Computed properties of LiRaAgAs2 (I-4m2)

The starting structure is a guess, made by putting other elements into another crystal's structure, with its cell estimated from like compounds, by learned potentials and a fit to DFT's volumes.

Method
The geometry is from r2SCAN (our DFT code, 540 eV cutoff) under symmetry constraints. Single-point runs followed with the hybrid HSE06 (our DFT code). Values from PBEsol (our DFT code) and the machine-learned potential PET-MAD-S 1.6 follow a separate relaxation.

Computing times, on virtual CPUs of a shared AMD EPYC server
Method | k-points | One run
r2SCAN (our DFT code) | 9×9×9 | 96 s on 1 CPU
r2SCAN (VASP) | 9×9×9 | not given
PBEsol (our DFT code) | 9×9×9 | 61 s on 1 CPU
MVS (VASP) | 9×9×9 | not given
r2SCAN+SOC (our DFT code) | 9×9×9 | 1.7 min on 2 CPUs
HISS (our DFT code) | 9×9×9 | 96 s on 16 CPUs
HSE06 (our DFT code) | 9×9×9 | 1.7 min on 16 CPUs
PET-MAD-S 1.6 | n/a | under 1 s on 1 CPU
One run is the wall time to compute the 5-atom cell from scratch, at fixed geometry with those k-points, plus any analysis of its bands, orbitals and charges, which differs between methods.

HSE06 tends to make a metal's bands too wide and its moments too large, so a GGA is often nearer to measurement. The density of states is a broadened average over interpolated bands, and can be 20% or more from the value at the Fermi level itself.

Properties
Property | r2SCAN | HSE06 | PBEsol | PET-MAD-S 1.6
Formation energy (eV/atom) | −0.763 | n/a | −0.652 | −0.760
Volume per atom (Å³) | 23.72 | n/a | 22.76 | 23.94
Bulk modulus (GPa) | n/a | n/a | 54 | 51
Density of states at E_F (states/eV per atom) | 0.12 | 0.05 | 0.21 | n/a
Shear modulus (GPa) | n/a | n/a | 34 | 29
Debye temperature from elasticity (K) | n/a | n/a | 254 | 238
Highest phonon at Γ (cm⁻¹) | n/a | n/a | 317 | 301

It has no band gap in r2SCAN. It has none in HISS or HSE06 either.

Stability
At 0 K, PBEsol finds no imaginary vibration at the zone centre.

Structure
The crystal is tetragonal (I-4m2). Its primitive cell in fractional coordinates:
a, b, c = 4.683, 4.683, 6.341 Å; α, β, γ = 111.67°, 111.67°, 90°
Li 0 0 0
As 0.6305 0.1305 0.261
As 0.8695 0.3695 0.739
Ag 0.5 0.5 0
Ra 0.25 0.75 0.5